Relaxed crystal structures

ZrPdGa2 (Pnma), relaxed in r2SCAN:
{"group": "Pnma", "cell": {"a": 6.601, "b": 4.086, "c": 9.888}, "sites": [["Zr", "4c", 0.2439, 0.25, 0.1793], ["Pd", "4c", 0.4337, 0.25, 0.9045], ["Ga", "4c", 0.0557, 0.25, 0.8387], ["Ga", "4c", 0.2813, 0.25, 0.4682]]}

ZrPdGa2 (Cmcm), relaxed in r2SCAN:
{"group": "Cmcm", "cell": {"a": 4.239, "b": 9.961, "c": 6.339}, "sites": [["Zr", "4c", 0, 0.0797, 0.25], ["Pd", "4c", 0, 0.7936, 0.25], ["Ga", "8f", 0, 0.3765, 0.0491]]}

LaPd2Au (Pmma), relaxed in r2SCAN:
{"group": "Pmma", "cell": {"a": 5.402, "b": 4.368, "c": 6.979}, "sites": [["La", "2e", 0.25, 0, 0.2914], ["Pd", "2b", 0, 0.5, 0], ["Pd", "2e", 0.25, 0, 0.8653], ["Au", "2f", 0.25, 0.5, 0.6238]]}

LaPd2Au (P4/mmm), relaxed in r2SCAN:
{"group": "P4/mmm", "cell": {"a": 4.349, "c": 4.135}, "sites": [["La", "1a", 0, 0, 0], ["Au", "1c", 0.5, 0.5, 0], ["Pd", "2e", 0, 0.5, 0.5]]}

Li3LaPd2 (C2/m), relaxed in r2SCAN:
{"group": "C2/m", "cell": {"a": 14.426, "b": 4.19, "c": 8.307, "beta": 116.03}, "sites": [["Li", "4i", 0.0621, 0, 0.3955], ["Li", "4i", 0.2969, 0, 0.4867], ["Li", "4i", 0.4153, 0, 0.3175], ["La", "4i", 0.1395, 0, 0.0376], ["Pd", "4i", 0.2133, 0, 0.7347], ["Pd", "4i", 0.4488, 0, 0.816]]}

Li3LaPd2 (P6/mmm), relaxed in r2SCAN:
{"group": "P6/mmm", "cell": {"a": 5.382, "c": 4.451}, "sites": [["La", "1a", 0, 0, 0], ["Pd", "2c", "1/3", "2/3", 0], ["Li", "3g", 0.5, 0, 0.5]]}
